Relaxed surfaces of ZnV2O6 (Pbcn)

Miller indices refer to the conventional cell with roughly a = 13.5 Å, b = 5.6 Å, c = 4.8 Å. A slab's termination, or an adsorbate's site, needn't be the most stable one. Unless it was free, the lattice is the bulk crystal's, which may come from another functional.

A (310) slab (72 O, 24 V and 12 Zn atoms), relaxed in r2SCAN:
108
Lattice="4.7779 0 0 0 21.5361 0 0 0 24.3491" pbc="T T F"
O 1.108 10.564 6.521
O 1.281 21.332 6.521
O 0.652 4.968 6.941
O 1.578 7.888 6.947
O 1.737 15.736 6.941
O 0.811 18.656 6.947
V 1.099 9.449 7.633
V 1.29 20.217 7.633
V 1.407 6.27 7.738
V 0.982 17.038 7.738
Zn 0.752 3.433 7.99
Zn 1.637 14.201 7.99
O 4.301 1.933 8.146
O 2.895 5.674 8.134
O 2.866 12.701 8.146
O 4.272 16.442 8.134
O 4.221 9.188 8.209
O 2.946 19.956 8.209
O 1.947 10.046 9.106
O 0.442 20.814 9.106
O 0.578 6.557 9.212
O 1.811 17.325 9.212
O 2.157 3.01 9.308
O 0.232 13.778 9.308
V 3.599 2.04 9.632
V 3.568 12.808 9.632
V 3.524 9.191 9.841
V 3.643 19.959 9.841
Zn 3.695 5.647 9.892
Zn 3.472 16.415 9.892
O 2.821 0.517 9.954
O 4.605 3.843 9.972
O 2.889 7.677 10.046
O 4.346 11.285 9.954
O 2.562 14.611 9.972
O 4.278 18.445 10.046
O 0.444 1.56 10.72
O 1.945 12.328 10.72
O 0.239 9.015 10.782
O 2.15 19.784 10.782
O 1.969 5.12 10.935
O 0.42 15.889 10.935
V 1.201 0.01 11.047
V 1.188 10.778 11.047
V 1.263 3.643 11.06
Zn 1.175 7.248 11.074
V 1.126 14.411 11.06
Zn 1.214 18.016 11.074
O 2.65 9.894 11.496
O 4.517 20.662 11.496
O 2.838 2.726 11.73
O 4.329 13.494 11.73
O 4.33 6.218 11.817
O 2.837 16.986 11.817
O 1.941 0.198 12.532
O 0.448 10.966 12.532
O 0.449 3.69 12.619
O 1.94 14.458 12.619
O 2.128 7.291 12.853
O 0.261 18.059 12.853
V 3.652 2.774 13.289
V 3.59 6.407 13.302
Zn 3.603 9.936 13.275
V 3.515 13.542 13.289
V 3.577 17.175 13.302
Zn 3.564 20.704 13.275
O 4.358 1.296 13.414
O 2.809 12.064 13.414
O 2.833 4.857 13.629
O 4.539 8.169 13.567
O 4.334 15.625 13.629
O 2.628 18.937 13.567
O 1.889 9.507 14.303
O 0.5 20.275 14.303
O 2.216 2.573 14.377
O 0.432 5.899 14.395
O 0.173 13.341 14.377
O 1.957 16.667 14.395
Zn 1.306 0.769 14.457
V 1.254 7.993 14.508
Zn 1.083 11.537 14.457
V 1.135 18.762 14.508
V 1.21 4.377 14.717
V 1.179 15.145 14.717
O 4.546 3.407 15.041
O 2.62 14.175 15.041
O 4.2 10.628 15.137
O 2.967 21.396 15.137
O 2.831 7.138 15.243
O 4.336 17.906 15.243
O 0.557 7.997 16.14
O 1.832 18.765 16.14
O 0.506 0.742 16.215
O 1.912 4.484 16.203
O 1.883 11.51 16.215
O 0.477 15.252 16.203
Zn 3.141 2.983 16.359
Zn 4.026 13.751 16.359
V 3.796 0.147 16.611
V 3.371 10.915 16.611
V 3.679 7.736 16.716
V 3.488 18.504 16.716
O 3.041 1.448 17.409
O 3.2 9.296 17.402
O 4.126 12.216 17.409
O 3.966 20.064 17.402
O 3.67 6.621 17.828
O 3.497 17.389 17.828

A (111) slab (72 O, 24 V and 12 Zn atoms), relaxed in r2SCAN:
108
Lattice="7.3531 0 0 3.1046 13.9942 0 0 0 25.4306" pbc="T T F"
O 9.04 12.978 7.259
O 1.169 4.233 7.454
O 3.756 5.633 7.538
O 3.733 8.468 7.633
O 6.639 6.085 7.757
Zn 7.316 0.112 7.902
Zn 5.009 7.071 7.963
O 6.511 12.254 8.015
O 1.416 1.347 8.262
V 2.594 4.736 8.312
O 9.435 10.584 8.302
O 5.885 3.648 8.381
V 8.349 11.922 8.386
V 7.146 4.768 8.603
O 3.323 3.261 9
O 8.611 8.336 9.018
V 3.039 9.064 9.007
O 4.044 12.782 8.995
O 6.174 1.197 9.096
V 5.351 11.703 9.218
O 7.045 10.382 9.298
O 4.423 10.252 9.446
V 5.027 2.314 9.472
O 1.78 5.659 9.451
O 6.024 7.9 9.578
V 1.959 1.884 9.723
O 3.726 1.101 9.882
O 8.64 12.674 9.888
V 7.361 8.89 10.011
O 0.821 3.263 10.119
O 3.445 7.87 10.209
O 6.688 5.248 10.338
Zn 3.087 13.347 10.747
O 5.831 12.143 10.848
O 1.378 0.799 10.907
Zn 5.347 6.659 10.948
O 5.441 2.979 10.972
O 9.063 9.951 11.01
Zn 7.304 13.538 11.141
Zn 2.216 6.617 11.157
O 3.926 5.271 11.3
O 7.899 7.69 11.566
V 7.433 4.085 11.654
O 6.374 9.737 11.773
O 3.492 11.772 11.833
O 5.978 0.43 11.872
O 2.972 2.78 11.92
V 5.16 10.862 12.19
V 4.231 3.92 12.269
O 1.294 5.023 12.264
V 9.45 10.718 12.413
O 7.659 2.508 12.635
O 8.266 11.892 12.626
O 6.074 4.607 12.731
O 5.528 7.502 12.699
O 3.336 0.217 12.804
O 3.943 9.601 12.796
V 2.151 1.391 13.018
V 6.442 1.247 13.241
O 2.954 7.087 13.166
V 7.37 8.189 13.162
O 8.63 9.329 13.511
O 0.757 0.337 13.597
O 5.624 11.679 13.559
O 5.227 2.372 13.658
V 4.169 8.024 13.776
O 3.703 4.419 13.864
O 7.676 6.838 14.131
Zn 2.033 5.493 14.274
Zn 7.402 12.565 14.29
O 2.539 2.158 14.42
Zn 6.255 5.45 14.483
O 6.161 9.131 14.458
O 2.871 11.31 14.524
O 8.875 13.961 14.583
Zn 4.266 12.757 14.684
O 4.913 6.861 15.092
O 8.157 4.239 15.221
O 3.428 8.847 15.312
V 4.241 3.219 15.42
O 7.876 11.008 15.549
O 6.066 13.43 15.542
V 2.29 10.225 15.708
O 5.577 4.209 15.852
O 7.179 1.857 15.985
O 2.469 6.451 15.979
V 6.574 9.795 15.958
O 4.557 1.727 16.132
V 6.251 0.406 16.213
O 5.428 10.912 16.335
V 1.209 3.045 16.424
O 2.991 3.773 16.413
O 8.279 8.849 16.431
O 3.309 13.322 16.435
V 4.455 7.341 16.828
V 3.253 0.187 17.045
O 5.716 8.461 17.05
O 2.167 1.525 17.128
V 1.654 7.373 17.118
O 2.832 10.762 17.168
O 8.195 13.849 17.415
Zn 6.593 5.038 17.468
Zn 4.286 11.997 17.529
O 4.963 6.024 17.674
O 7.868 3.641 17.797
O 7.846 6.476 17.893
O 3.079 7.876 17.977
O 5.666 13.126 18.172
